Relaxed structures from a DFT study of the hcp Ru(0001) / 12.3 Si atoms per nm² / hcp Ru(0001) junction

They can include metastable forms and reference structures, such as a clean host or a free molecule. Learned potentials proposed many of the starting structures, and made any amorphous part.

The stack (Ru92Si7), relaxed in r2SCAN under constraints:
99
Lattice="8.1127 0 0 -4.0563 7.0258 0 0 0 35" pbc="T T F"
Ru 0 1.561 6.5
Ru 2.704 1.561 6.5
Ru 5.408 1.561 6.5
Ru -1.352 3.903 6.5
Ru 1.352 3.903 6.5
Ru 4.056 3.903 6.5
Ru -2.704 6.245 6.5
Ru 0 6.245 6.5
Ru 2.704 6.245 6.5
Ru 0 0 8.631
Ru 2.704 0 8.631
Ru 5.408 0 8.631
Ru -1.352 2.342 8.631
Ru 1.352 2.342 8.631
Ru 4.056 2.342 8.631
Ru -2.704 4.684 8.631
Ru 0 4.684 8.631
Ru 2.704 4.684 8.631
Ru -2.704 6.25 10.744
Ru 0 6.25 10.744
Ru 2.704 6.25 10.745
Ru 0.002 1.56 10.77
Ru 2.704 1.561 10.772
Ru 5.407 1.56 10.77
Ru -1.352 3.888 10.756
Ru 1.352 3.888 10.754
Ru 4.057 3.888 10.754
Ru -0.002 4.672 12.844
Ru 2.704 4.675 12.846
Ru 5.41 4.672 12.844
Ru 0.004 0.007 12.874
Ru 2.704 0.006 12.883
Ru 5.405 0.007 12.874
Ru 1.353 2.32 12.927
Ru 4.055 2.32 12.927
Ru 6.761 2.316 12.925
Ru 2.704 6.218 14.946
Ru -1.352 3.902 14.968
Ru 1.342 3.911 14.961
Ru 4.067 3.911 14.961
Ru -2.697 6.207 14.965
Ru -0.007 6.208 14.965
Ru 0.002 1.504 15.149
Ru 5.407 1.504 15.149
Ru 2.704 1.519 15.157
Si -1.352 2.517 16.994
Si 1.347 2.564 17.005
Si 4.062 2.564 17.005
Si -1.352 6.84 16.998
Si 1.338 6.818 17.015
Si 4.07 6.818 17.015
Ru 2.704 4.726 17.118
Ru -2.682 4.688 17.192
Ru -0.022 4.688 17.192
Ru 0.017 2.212 19.011
Ru 2.704 2.218 19.027
Ru 5.392 2.212 19.011
Ru 2.704 6.838 19.09
Ru -2.708 6.851 19.075
Ru 0.003 6.851 19.075
Si -1.352 4.526 19.32
Ru 1.422 4.526 19.318
Ru 3.987 4.526 19.318
Ru 0.005 0.648 21.226
Ru 2.704 0.629 21.231
Ru 5.404 0.648 21.226
Ru 1.343 2.949 21.268
Ru 4.066 2.949 21.268
Ru -1.352 2.964 21.275
Ru -2.694 5.333 21.318
Ru -0.01 5.333 21.318
Ru 2.704 5.356 21.361
Ru 0.005 2.195 23.4
Ru 2.704 2.189 23.379
Ru 5.403 2.195 23.4
Ru -1.352 4.535 23.386
Ru 1.351 4.534 23.421
Ru 4.057 4.534 23.421
Ru -2.703 6.896 23.413
Ru -0.001 6.896 23.413
Ru 2.704 6.909 23.419
Ru 0 0.636 25.528
Ru 2.704 0.636 25.528
Ru 5.408 0.636 25.528
Ru -1.352 2.978 25.528
Ru 1.352 2.978 25.528
Ru 4.056 2.978 25.528
Ru -2.704 5.32 25.528
Ru 0 5.32 25.528
Ru 2.704 5.32 25.528
Ru 0 2.198 27.659
Ru 2.704 2.198 27.659
Ru 5.408 2.198 27.659
Ru -1.352 4.54 27.659
Ru 1.352 4.54 27.659
Ru 4.056 4.54 27.659
Ru -2.704 6.882 27.659
Ru 0 6.882 27.659
Ru 2.704 6.882 27.659

The stack (Ru92Si7), relaxed in r2SCAN under constraints:
99
Lattice="8.1127 0 0 -4.0563 7.0258 0 0 0 35" pbc="T T F"
Ru 0 1.561 6.5
Ru 2.704 1.561 6.5
Ru 5.408 1.561 6.5
Ru -1.352 3.903 6.5
Ru 1.352 3.903 6.5
Ru 4.056 3.903 6.5
Ru -2.704 6.245 6.5
Ru 0 6.245 6.5
Ru 2.704 6.245 6.5
Ru 0 0 8.631
Ru 2.704 0 8.631
Ru 5.408 0 8.631
Ru -1.352 2.342 8.631
Ru 1.352 2.342 8.631
Ru 4.056 2.342 8.631
Ru -2.704 4.684 8.631
Ru 0 4.684 8.631
Ru 2.704 4.684 8.631
Ru 1.352 3.894 10.748
Ru -2.704 6.258 10.738
Ru 0.002 6.254 10.743
Ru 2.702 6.254 10.743
Ru -0.002 1.568 10.771
Ru 2.706 1.568 10.771
Ru 5.408 1.567 10.776
Ru -1.354 3.893 10.754
Ru 4.058 3.893 10.754
Ru -2.704 4.697 12.837
Ru -0.005 4.679 12.84
Ru 2.709 4.679 12.84
Ru -0.004 0.017 12.872
Ru 2.708 0.017 12.872
Ru 5.408 0.016 12.881
Ru 1.352 2.317 12.928
Ru 4.062 2.32 12.933
Ru 6.755 2.32 12.933
Ru -1.379 3.932 14.947
Ru 1.352 3.906 14.912
Ru 4.082 3.932 14.947
Ru -2.705 6.249 14.951
Ru 0.005 6.236 14.972
Ru 2.698 6.236 14.972
Ru 0.003 1.539 15.171
Ru 2.7 1.539 15.171
Ru 5.408 1.552 15.215
Si -1.278 6.745 17.012
Si 3.982 6.746 17.012
Si 1.352 2.425 17.07
Si -1.356 2.465 17.071
Si 4.059 2.465 17.071
Ru 0.006 4.546 17.07
Ru 2.698 4.546 17.069
Si 1.352 6.658 17.054
Ru -2.705 4.812 17.216
Ru 0.006 1.355 18.929
Ru 2.698 1.354 18.929
Ru 5.408 1.358 18.911
Ru -1.326 3.721 19.205
Ru 1.352 3.731 19.205
Ru 4.03 3.72 19.205
Ru 0.019 6.07 19.187
Ru 2.686 6.07 19.187
Si -2.704 6.094 19.333
Ru 1.352 2.118 21.198
Ru 4.052 2.13 21.226
Ru 6.764 2.13 21.226
Ru -0.001 4.505 21.301
Ru 2.705 4.505 21.301
Ru 5.408 4.494 21.307
Ru -1.349 6.856 21.301
Ru 1.352 6.866 21.273
Ru 4.053 6.856 21.301
Ru 0.004 1.384 23.395
Ru 2.699 1.384 23.395
Ru 5.408 1.383 23.376
Ru -1.344 3.702 23.406
Ru 1.352 3.702 23.384
Ru 4.048 3.702 23.406
Ru -2.705 6.063 23.393
Ru 0.004 6.061 23.415
Ru 2.7 6.061 23.415
Ru 1.352 2.153 25.519
Ru 4.056 2.153 25.519
Ru 6.76 2.153 25.519
Ru -0.001 4.495 25.519
Ru 2.704 4.495 25.519
Ru 5.408 4.495 25.519
Ru -1.353 6.837 25.519
Ru 1.352 6.837 25.519
Ru 4.056 6.837 25.519
Ru -0.001 1.372 27.65
Ru 2.704 1.372 27.65
Ru 5.408 1.372 27.65
Ru -1.353 3.714 27.65
Ru 1.352 3.714 27.65
Ru 4.056 3.714 27.65
Ru -2.705 6.056 27.65
Ru -0.001 6.056 27.65
Ru 2.704 6.056 27.65

The stack (Ru92Si7), relaxed in r2SCAN under constraints:
99
Lattice="8.1127 0 0 -4.0563 7.0258 0 0 0 35" pbc="T T F"
Ru 0 1.561 6.5
Ru 2.704 1.561 6.5
Ru 5.408 1.561 6.5
Ru -1.352 3.903 6.5
Ru 1.352 3.903 6.5
Ru 4.056 3.903 6.5
Ru -2.704 6.245 6.5
Ru 0 6.245 6.5
Ru 2.704 6.245 6.5
Ru 0 0 8.631
Ru 2.704 0 8.631
Ru 5.408 0 8.631
Ru -1.352 2.342 8.631
Ru 1.352 2.342 8.631
Ru 4.056 2.342 8.631
Ru -2.704 4.684 8.631
Ru 0 4.684 8.631
Ru 2.704 4.684 8.631
Ru -2.704 6.249 10.744
Ru 0.001 6.249 10.744
Ru 2.705 6.251 10.744
Ru 0.002 1.563 10.771
Ru 2.705 1.564 10.772
Ru 5.408 1.563 10.771
Ru -1.351 3.888 10.757
Ru 1.353 3.89 10.755
Ru 4.057 3.89 10.755
Ru -0.001 4.672 12.848
Ru 2.705 4.676 12.849
Ru 5.412 4.672 12.847
Ru 0.005 0.012 12.869
Ru 2.706 0.012 12.874
Ru 5.406 0.012 12.87
Ru 1.355 2.324 12.928
Ru 4.055 2.324 12.928
Ru 6.762 2.323 12.927
Ru -2.694 6.213 14.947
Ru -0.006 6.213 14.947
Ru 2.706 6.22 14.93
Ru -1.35 3.911 14.98
Ru 1.344 3.916 14.971
Ru 4.068 3.916 14.971
Ru 0.006 1.515 15.154
Ru 2.706 1.527 15.161
Ru 5.406 1.515 15.154
Si -1.349 2.512 16.999
Si 1.354 2.561 17.018
Si 4.061 2.561 17.019
Si -1.349 6.841 16.99
Si 1.331 6.833 16.991
Si 4.084 6.833 16.991
Ru 2.707 4.774 17.131
Ru -2.685 4.74 17.203
Ru -0.013 4.74 17.203
Ru 2.708 7.016 19.048
Ru 1.338 0.019 19.051
Ru 4.079 0.019 19.051
Ru 0.004 2.417 19.054
Ru 2.708 2.423 19.082
Ru 5.412 2.417 19.054
Si -1.348 4.714 19.321
Ru 1.427 4.742 19.335
Ru 3.99 4.742 19.335
Ru 1.352 1.569 21.23
Ru 4.066 1.569 21.23
Ru 6.765 1.589 21.231
Ru -0.006 3.9 21.321
Ru 5.424 3.9 21.321
Ru -1.347 6.268 21.282
Ru 1.347 6.291 21.293
Ru 4.071 6.291 21.293
Ru 2.709 3.874 21.358
Ru 1.355 0.019 23.413
Ru 4.065 0.019 23.413
Ru 6.766 0.026 23.39
Ru 0.005 2.344 23.42
Ru 2.71 2.329 23.424
Ru 5.415 2.344 23.42
Ru -1.347 4.703 23.395
Ru 1.358 4.703 23.426
Ru 4.062 4.703 23.426
Ru 1.358 1.575 25.537
Ru 4.063 1.575 25.537
Ru 6.767 1.575 25.537
Ru 0.006 3.917 25.537
Ru 2.71 3.917 25.537
Ru 5.415 3.917 25.537
Ru -1.346 6.259 25.537
Ru 1.358 6.259 25.537
Ru 4.063 6.259 25.537
Ru 1.358 0.014 27.668
Ru 4.063 0.014 27.668
Ru 6.767 0.014 27.668
Ru 0.006 2.356 27.668
Ru 2.71 2.356 27.668
Ru 5.415 2.356 27.668
Ru -1.346 4.698 27.668
Ru 1.358 4.698 27.668
Ru 4.063 4.698 27.668

The stack (Ru92Si7), relaxed in r2SCAN under constraints:
99
Lattice="8.1127 0 0 -4.0563 7.0258 0 0 0 35" pbc="T T F"
Ru 0 1.561 6.5
Ru 2.704 1.561 6.5
Ru 5.408 1.561 6.5
Ru -1.352 3.903 6.5
Ru 1.352 3.903 6.5
Ru 4.056 3.903 6.5
Ru -2.704 6.245 6.5
Ru 0 6.245 6.5
Ru 2.704 6.245 6.5
Ru 0 0 8.631
Ru 2.704 0 8.631
Ru 5.408 0 8.631
Ru -1.352 2.342 8.631
Ru 1.352 2.342 8.631
Ru 4.056 2.342 8.631
Ru -2.704 4.684 8.631
Ru 0 4.684 8.631
Ru 2.704 4.684 8.631
Ru 0 1.551 10.757
Ru 2.704 1.551 10.757
Ru 5.409 1.551 10.757
Ru -1.352 3.909 10.761
Ru 1.352 3.907 10.76
Ru 4.056 3.907 10.76
Ru -2.706 6.254 10.756
Ru 0.001 6.254 10.756
Ru 2.704 6.251 10.757
Ru 1.349 2.331 12.857
Ru 4.059 2.332 12.857
Ru 6.761 2.338 12.858
Ru -2.705 4.704 12.869
Ru 0 4.704 12.869
Ru 2.704 4.698 12.874
Ru -1.352 6.985 12.902
Ru 1.354 6.988 12.908
Ru 4.055 6.988 12.908
Ru 2.704 1.601 14.936
Ru -0.006 1.604 14.954
Ru 5.414 1.604 14.954
Ru -1.352 3.865 14.979
Ru 1.345 3.865 14.967
Ru 4.063 3.865 14.967
Ru -2.704 6.292 15.169
Ru 0 6.292 15.169
Ru 2.704 6.279 15.177
Si 1.339 0.942 17.041
Si 4.07 0.942 17.041
Si 6.761 0.911 17.029
Si -1.352 5.246 17.025
Si 1.344 5.195 17.036
Si 4.065 5.195 17.036
Ru 2.704 3.03 17.146
Ru -0.024 3.065 17.218
Ru 5.433 3.065 17.218
Ru -2.719 5.533 19.042
Ru 0.014 5.534 19.042
Ru 0.004 0.903 19.097
Ru 2.704 0.915 19.111
Ru 5.404 0.903 19.097
Ru 2.704 5.533 19.053
Si -1.352 3.219 19.344
Ru 1.422 3.225 19.339
Ru 3.987 3.224 19.339
Ru 1.347 0.075 21.245
Ru 4.061 0.075 21.245
Ru 6.761 0.095 21.252
Ru -0.009 2.417 21.343
Ru 5.418 2.417 21.343
Ru -1.352 4.784 21.301
Ru 1.344 4.799 21.294
Ru 4.064 4.799 21.294
Ru 2.704 2.394 21.385
Ru 2.704 0.843 23.442
Ru -0.002 0.856 23.437
Ru 5.41 0.856 23.437
Ru -1.352 3.217 23.412
Ru 1.351 3.218 23.446
Ru 4.058 3.218 23.446
Ru -2.709 5.559 23.426
Ru 0.005 5.559 23.426
Ru 2.704 5.563 23.405
Ru 1.352 0.091 25.553
Ru 4.057 0.091 25.553
Ru 6.761 0.091 25.553
Ru 0 2.433 25.553
Ru 2.704 2.433 25.553
Ru 5.409 2.433 25.553
Ru -1.352 4.775 25.553
Ru 1.352 4.775 25.553
Ru 4.057 4.775 25.553
Ru 0 0.872 27.684
Ru 2.704 0.872 27.684
Ru 5.409 0.872 27.684
Ru -1.352 3.214 27.684
Ru 1.352 3.214 27.684
Ru 4.057 3.214 27.684
Ru -2.704 5.556 27.684
Ru 0 5.556 27.684
Ru 2.704 5.556 27.684

The stack (Ru92Si7), relaxed in r2SCAN under constraints:
99
Lattice="8.1127 0 0 -4.0563 7.0258 0 0 0 35" pbc="T T F"
Ru 0 1.561 6.5
Ru 2.704 1.561 6.5
Ru 5.408 1.561 6.5
Ru -1.352 3.903 6.5
Ru 1.352 3.903 6.5
Ru 4.056 3.903 6.5
Ru -2.704 6.245 6.5
Ru 0 6.245 6.5
Ru 2.704 6.245 6.5
Ru 0 0 8.631
Ru 2.704 0 8.631
Ru 5.408 0 8.631
Ru -1.352 2.342 8.631
Ru 1.352 2.342 8.631
Ru 4.056 2.342 8.631
Ru -2.704 4.684 8.631
Ru 0 4.684 8.631
Ru 2.704 4.684 8.631
Ru -2.704 6.25 10.744
Ru -0.001 6.25 10.744
Ru 2.704 6.25 10.746
Ru 0.001 1.56 10.769
Ru 2.704 1.562 10.772
Ru 5.407 1.56 10.769
Ru -1.352 3.889 10.755
Ru 1.351 3.889 10.753
Ru 4.057 3.889 10.753
Ru -0.002 4.673 12.845
Ru 2.704 4.674 12.847
Ru 5.411 4.673 12.845
Ru 0.003 0.006 12.874
Ru 2.704 0.007 12.887
Ru 5.405 0.006 12.874
Ru 1.352 2.321 12.927
Ru 4.057 2.321 12.927
Ru 6.761 2.317 12.925
Ru -1.352 3.902 14.969
Ru 1.342 3.912 14.96
Ru 4.066 3.912 14.96
Ru -2.697 6.207 14.969
Ru -0.007 6.207 14.969
Ru 2.704 6.214 14.951
Ru 0 1.504 15.143
Ru 5.408 1.504 15.143
Ru 2.704 1.52 15.15
Si -1.352 2.509 16.992
Si 1.329 2.556 16.996
Si 4.079 2.556 16.996
Si -1.352 6.848 17
Si 1.341 6.815 17.013
Si 4.068 6.815 17.013
Ru 2.704 4.705 17.12
Ru -2.681 4.683 17.192
Ru -0.023 4.683 17.192
Ru 0.01 2.207 19.004
Ru 2.704 2.2 18.966
Ru 5.398 2.207 19.004
Ru -2.703 6.834 19.063
Ru -0.001 6.834 19.063
Ru 2.704 6.819 19.055
Si -1.352 4.522 19.34
Ru 1.417 4.503 19.309
Ru 3.992 4.503 19.309
Ru 0.007 0.639 21.215
Ru 2.704 0.61 21.235
Ru 5.401 0.639 21.215
Ru -1.352 2.939 21.308
Ru 1.341 2.955 21.284
Ru 4.068 2.955 21.284
Ru -2.721 5.345 21.349
Ru 0.016 5.345 21.349
Ru 2.704 5.372 21.36
Ru 6.761 1.406 23.445
Ru 0.003 3.736 23.443
Ru 5.405 3.736 23.443
Ru 1.359 1.4 23.462
Ru 4.05 1.4 23.462
Ru 2.704 3.737 23.454
Ru -1.352 6.103 23.471
Ru 1.344 6.105 23.473
Ru 4.064 6.105 23.473
Ru 0 0.627 25.563
Ru 2.704 0.627 25.563
Ru 5.408 0.627 25.563
Ru -1.352 2.969 25.563
Ru 1.352 2.969 25.563
Ru 4.056 2.969 25.563
Ru -2.704 5.311 25.563
Ru 0 5.311 25.563
Ru 2.704 5.311 25.563
Ru 1.352 1.407 27.694
Ru 4.056 1.407 27.694
Ru 6.761 1.407 27.694
Ru 0 3.749 27.694
Ru 2.704 3.749 27.694
Ru 5.408 3.749 27.694
Ru -1.352 6.091 27.694
Ru 1.352 6.091 27.694
Ru 4.056 6.091 27.694

The stack (Ru92Si7), relaxed in r2SCAN under constraints:
99
Lattice="8.1127 0 0 -4.0563 7.0258 0 0 0 35" pbc="T T F"
Ru 0 1.561 6.5
Ru 2.704 1.561 6.5
Ru 5.408 1.561 6.5
Ru -1.352 3.903 6.5
Ru 1.352 3.903 6.5
Ru 4.056 3.903 6.5
Ru -2.704 6.245 6.5
Ru 0 6.245 6.5
Ru 2.704 6.245 6.5
Ru 0 0 8.631
Ru 2.704 0 8.631
Ru 5.408 0 8.631
Ru -1.352 2.342 8.631
Ru 1.352 2.342 8.631
Ru 4.056 2.342 8.631
Ru -2.704 4.684 8.631
Ru 0 4.684 8.631
Ru 2.704 4.684 8.631
Ru 0.004 1.569 10.74
Ru 2.697 1.563 10.748
Ru 5.405 1.559 10.743
Ru -1.341 3.913 10.742
Ru 4.047 3.91 10.742
Ru 2.695 6.239 10.741
Ru 1.351 3.91 10.767
Ru -2.703 6.245 10.78
Ru 0.004 6.236 10.754
Ru -1.354 2.355 12.839
Ru 2.726 0.002 12.877
Ru 4.044 2.346 12.856
Ru 1.363 2.353 12.889
Ru -2.699 4.676 12.868
Ru 0.008 4.7 12.927
Ru 2.704 4.685 12.898
Ru 1.339 7.012 12.906
Ru 4.045 7.021 12.854
Si -2.677 6.216 14.793
Ru -0.006 1.58 14.914
Ru 5.418 1.571 14.934
Ru 2.677 1.552 15.03
Ru -1.338 3.885 15.038
Ru 4.066 3.899 15.042
Ru 2.665 6.236 15.03
Ru 1.368 3.897 15.15
Ru 0.025 6.225 15.234
Ru -3.662 6.826 16.943
Si 5.632 0.111 17.095
Ru -1.241 2.173 17.079
Si 1.345 2.169 17.073
Ru 4.103 2.214 17.107
Si 0.011 4.498 17.093
Si 2.866 4.615 17.074
Si 2.832 0.022 17.157
Si 5.45 4.324 17.158
Ru 1.529 3.743 19.003
Ru 0.158 6.1 19.023
Ru 2.915 6.094 19.099
Ru 0.155 1.377 19.193
Ru -1.194 3.731 19.211
Ru -2.549 6.077 19.212
Ru 2.881 1.412 19.272
Ru 5.567 1.453 19.251
Ru 4.216 3.708 19.27
Ru 1.513 0.605 21.347
Ru 4.216 0.602 21.321
Ru 6.932 0.612 21.322
Ru 0.178 2.977 21.306
Ru 2.834 2.98 21.334
Ru 5.577 2.978 21.335
Ru -1.155 5.319 21.319
Ru 1.51 5.313 21.278
Ru 4.215 5.323 21.315
Ru 0.163 1.408 23.437
Ru 2.871 1.408 23.446
Ru 5.575 1.405 23.44
Ru -1.181 3.753 23.443
Ru 1.516 3.756 23.438
Ru 4.217 3.751 23.444
Ru -2.534 6.084 23.441
Ru 0.175 6.086 23.442
Ru 2.862 6.087 23.438
Ru 1.517 0.627 25.567
Ru 4.222 0.627 25.567
Ru 6.926 0.627 25.567
Ru 0.165 2.969 25.567
Ru 2.87 2.969 25.567
Ru 5.574 2.969 25.567
Ru -1.187 5.311 25.567
Ru 1.517 5.311 25.567
Ru 4.222 5.311 25.567
Ru 0.165 1.408 27.698
Ru 2.87 1.408 27.698
Ru 5.574 1.408 27.698
Ru -1.187 3.75 27.698
Ru 1.517 3.75 27.698
Ru 4.222 3.75 27.698
Ru -2.539 6.092 27.698
Ru 0.165 6.092 27.698
Ru 2.87 6.092 27.698

The stack (Ru91Si7), relaxed in r2SCAN under constraints:
98
Lattice="8.1127 0 0 -4.0563 7.0258 0 0 0 35" pbc="T T F"
Ru 0 1.561 6.5
Ru 2.704 1.561 6.5
Ru 5.408 1.561 6.5
Ru -1.352 3.903 6.5
Ru 1.352 3.903 6.5
Ru 4.056 3.903 6.5
Ru -2.704 6.245 6.5
Ru 0 6.245 6.5
Ru 2.704 6.245 6.5
Ru 0 0 8.631
Ru 2.704 0 8.631
Ru 5.408 0 8.631
Ru -1.352 2.342 8.631
Ru 1.352 2.342 8.631
Ru 4.056 2.342 8.631
Ru -2.704 4.684 8.631
Ru 0 4.684 8.631
Ru 2.704 4.684 8.631
Ru 1.349 3.893 10.746
Ru -2.703 6.254 10.741
Ru -0.001 1.565 10.764
Ru 2.706 1.565 10.761
Ru 5.405 1.565 10.782
Ru -1.355 3.893 10.751
Ru 4.055 3.894 10.752
Ru 0.002 6.254 10.755
Ru 2.702 6.256 10.751
Ru -2.704 4.693 12.841
Ru -0.013 4.678 12.842
Ru 2.703 4.683 12.842
Ru 0.017 0.013 12.878
Ru 2.707 0.014 12.879
Ru 5.4 0.019 12.896
Ru 1.358 2.324 12.924
Ru 4.055 2.329 12.926
Ru 6.757 2.322 12.924
Ru -1.383 3.922 14.931
Ru 1.318 3.913 14.927
Ru 4.077 3.941 14.931
Ru 2.711 6.251 14.942
Ru -2.699 6.232 14.99
Ru -0.011 6.213 15.01
Ru 0.014 1.52 15.139
Ru 2.713 1.546 15.164
Ru 5.404 1.564 15.186
Si -1.308 2.487 16.968
Si 1.415 2.547 17.007
Si 4.08 2.634 17.02
Ru 2.664 4.675 17.022
Si 4.139 6.686 17.026
Si -1.323 6.827 17.003
Si 1.38 6.8 17.021
Ru -0.117 4.57 17.164
Ru 5.48 1.678 18.825
Ru 0.108 1.648 18.851
Ru 2.792 1.632 18.893
Ru -2.588 6.304 19.011
Ru 4.125 4.027 19.127
Ru 2.803 6.344 19.104
Ru 0.117 6.398 19.089
Si -1.301 4.013 19.247
Ru 1.501 4.008 19.196
Ru 1.442 2.404 21.147
Ru 4.163 2.416 21.13
Ru 0.12 0.111 21.164
Ru 2.802 0.099 21.184
Ru 5.507 0.121 21.18
Ru -1.249 2.415 21.166
Ru -2.602 4.783 21.225
Ru 0.095 4.783 21.23
Ru 2.819 4.784 21.242
Ru 0.106 1.659 23.304
Ru 2.808 1.657 23.289
Ru 5.505 1.662 23.293
Ru -1.25 3.989 23.291
Ru 1.458 3.985 23.328
Ru 4.158 3.984 23.326
Ru -2.598 6.348 23.326
Ru 2.809 6.35 23.317
Ru 0.102 6.352 23.325
Ru 0.104 0.094 25.433
Ru 2.808 0.094 25.433
Ru 5.512 0.094 25.433
Ru -1.249 2.436 25.433
Ru 1.456 2.436 25.433
Ru 4.16 2.436 25.433
Ru -2.601 4.777 25.433
Ru 0.104 4.777 25.433
Ru 2.808 4.777 25.433
Ru 0.104 1.655 27.564
Ru 2.808 1.655 27.564
Ru 5.512 1.655 27.564
Ru -1.249 3.997 27.564
Ru 1.456 3.997 27.564
Ru 4.16 3.997 27.564
Ru -2.601 6.339 27.564
Ru 0.104 6.339 27.564
Ru 2.808 6.339 27.564

The stack (Ru92Si7), relaxed in r2SCAN under constraints:
99
Lattice="8.1127 0 0 -4.0563 7.0258 0 0 0 35" pbc="T T F"
Ru 0 1.561 6.5
Ru 2.704 1.561 6.5
Ru 5.408 1.561 6.5
Ru -1.352 3.903 6.5
Ru 1.352 3.903 6.5
Ru 4.056 3.903 6.5
Ru -2.704 6.245 6.5
Ru 0 6.245 6.5
Ru 2.704 6.245 6.5
Ru 0 0 8.631
Ru 2.704 0 8.631
Ru 5.408 0 8.631
Ru -1.352 2.342 8.631
Ru 1.352 2.342 8.631
Ru 4.056 2.342 8.631
Ru -2.704 4.684 8.631
Ru 0 4.684 8.631
Ru 2.704 4.684 8.631
Ru -1.352 3.897 10.744
Ru -2.703 6.254 10.741
Ru -0.001 6.254 10.741
Ru 2.704 6.252 10.748
Ru 0.003 1.565 10.76
Ru 2.704 1.563 10.784
Ru 5.405 1.565 10.76
Ru 1.358 3.894 10.755
Ru 4.05 3.894 10.755
Ru 0.01 4.689 12.835
Ru 5.398 4.689 12.835
Ru 2.704 0.02 12.902
Ru 5.416 0.012 12.864
Ru 8.104 0.012 12.864
Ru 1.357 2.317 12.921
Ru 4.051 2.317 12.921
Ru 6.76 2.32 12.901
Ru 2.704 4.698 12.867
Ru -1.352 3.918 14.892
Ru 1.373 3.911 14.951
Ru 4.035 3.911 14.952
Ru -2.715 6.243 14.961
Ru 0.01 6.243 14.961
Ru -0.014 1.549 15.133
Ru 5.422 1.549 15.132
Ru 2.704 6.257 15.103
Ru 2.704 1.546 15.259
Si 1.246 2.441 17.034
Si 4.163 2.441 17.034
Si -1.352 2.541 17.038
Ru -0.003 4.617 17.036
Ru 5.412 4.617 17.036
Si 2.704 4.72 17.032
Si -1.352 6.722 17.037
Si 1.293 6.909 17.04
Si 4.116 6.909 17.04
Ru 2.705 1.557 18.832
Ru -0.004 1.549 18.971
Ru 5.414 1.55 18.971
Ru 2.705 6.242 19.005
Ru 1.349 3.913 19.149
Ru 4.061 3.913 19.15
Ru -2.709 6.214 19.146
Ru 0.006 6.214 19.146
Ru -1.351 3.948 19.201
Ru 1.355 0.802 21.208
Ru 4.054 0.801 21.208
Ru 6.761 0.786 21.209
Ru 0.015 3.091 21.239
Ru 2.705 3.078 21.237
Ru 5.395 3.091 21.239
Ru 1.368 5.464 21.236
Ru 4.042 5.464 21.236
Ru -1.351 5.479 21.255
Ru -0.004 1.546 23.348
Ru 2.705 1.547 23.343
Ru 5.413 1.546 23.348
Ru -1.352 3.894 23.343
Ru 1.357 3.893 23.35
Ru 4.053 3.893 23.35
Ru 2.705 6.245 23.346
Ru -2.708 6.243 23.351
Ru 0.005 6.243 23.351
Ru 1.353 0.773 25.474
Ru 4.057 0.773 25.474
Ru 6.761 0.773 25.474
Ru 0 3.115 25.474
Ru 2.705 3.115 25.474
Ru 5.409 3.115 25.474
Ru -1.352 5.457 25.474
Ru 1.353 5.457 25.474
Ru 4.057 5.457 25.474
Ru 0 1.554 27.605
Ru 2.705 1.554 27.605
Ru 5.409 1.554 27.605
Ru -1.352 3.896 27.605
Ru 1.353 3.896 27.605
Ru 4.057 3.896 27.605
Ru -2.704 6.238 27.605
Ru 0 6.238 27.605
Ru 2.705 6.238 27.605

The stack (Ru91Si7), relaxed in r2SCAN under constraints:
98
Lattice="8.1127 0 0 -4.0563 7.0258 0 0 0 35" pbc="T T F"
Ru 0 1.561 6.5
Ru 2.704 1.561 6.5
Ru 5.408 1.561 6.5
Ru -1.352 3.903 6.5
Ru 1.352 3.903 6.5
Ru 4.056 3.903 6.5
Ru -2.704 6.245 6.5
Ru 0 6.245 6.5
Ru 2.704 6.245 6.5
Ru 0 0 8.631
Ru 2.704 0 8.631
Ru 5.408 0 8.631
Ru -1.352 2.342 8.631
Ru 1.352 2.342 8.631
Ru 4.056 2.342 8.631
Ru -2.704 4.684 8.631
Ru 0 4.684 8.631
Ru 2.704 4.684 8.631
Ru 2.704 1.563 10.747
Ru 1.346 3.899 10.744
Ru 4.062 3.899 10.744
Ru -2.706 6.244 10.747
Ru 0.002 6.244 10.747
Ru 2.704 6.252 10.745
Ru -0.006 1.564 10.777
Ru 5.414 1.564 10.777
Ru -1.352 3.897 10.777
Ru 2.704 0 12.828
Ru 2.704 4.684 12.834
Ru 0.014 0.012 12.888
Ru 5.395 0.012 12.889
Ru -1.352 2.342 12.915
Ru 1.348 2.323 12.887
Ru 4.061 2.324 12.888
Ru -2.687 4.69 12.887
Ru -0.018 4.69 12.887
Ru 1.348 3.901 14.929
Ru 4.059 3.902 14.932
Ru 2.704 6.249 14.934
Ru 2.704 1.526 15
Ru -2.675 6.262 15
Ru -0.03 6.262 14.999
Ru 0.04 1.538 15.166
Ru 5.368 1.538 15.167
Ru -1.352 3.948 15.166
Si -1.352 2.342 16.997
Si 1.485 2.392 16.997
Si 3.924 2.393 16.997
Ru 2.7 4.675 16.997
Si 0.11 4.773 16.997
Si 5.297 4.771 16.997
Si 1.331 6.885 16.997
Si 4.076 6.884 16.997
Ru 0.041 1.538 18.828
Ru 5.369 1.537 18.827
Ru -1.351 3.948 18.828
Ru 2.705 1.525 18.994
Ru -2.675 6.261 18.994
Ru -0.029 6.262 18.995
Ru 1.349 3.901 19.065
Ru 4.06 3.901 19.062
Ru 2.705 6.249 19.06
Ru 0.014 0.012 21.106
Ru 5.395 0.012 21.105
Ru -1.352 2.341 21.079
Ru 1.348 2.323 21.107
Ru 4.061 2.323 21.106
Ru -2.686 4.69 21.107
Ru -0.018 4.69 21.107
Ru 2.704 0 21.166
Ru 2.705 4.684 21.16
Ru -0.006 1.564 23.217
Ru 2.705 1.563 23.246
Ru 5.414 1.564 23.217
Ru -1.352 3.896 23.217
Ru 1.347 3.899 23.25
Ru 4.062 3.899 23.249
Ru -2.706 6.244 23.247
Ru 0.002 6.244 23.247
Ru 2.704 6.252 23.249
Ru 0 0 25.363
Ru 2.704 0 25.363
Ru 5.409 0 25.363
Ru -1.352 2.342 25.363
Ru 1.352 2.342 25.363
Ru 4.056 2.342 25.363
Ru -2.704 4.684 25.363
Ru 0 4.684 25.363
Ru 2.704 4.684 25.363
Ru 0 1.561 27.494
Ru 2.704 1.561 27.494
Ru 5.409 1.561 27.494
Ru -1.352 3.903 27.494
Ru 1.352 3.903 27.494
Ru 4.056 3.903 27.494
Ru -2.704 6.245 27.494
Ru 0 6.245 27.494
Ru 2.704 6.245 27.494
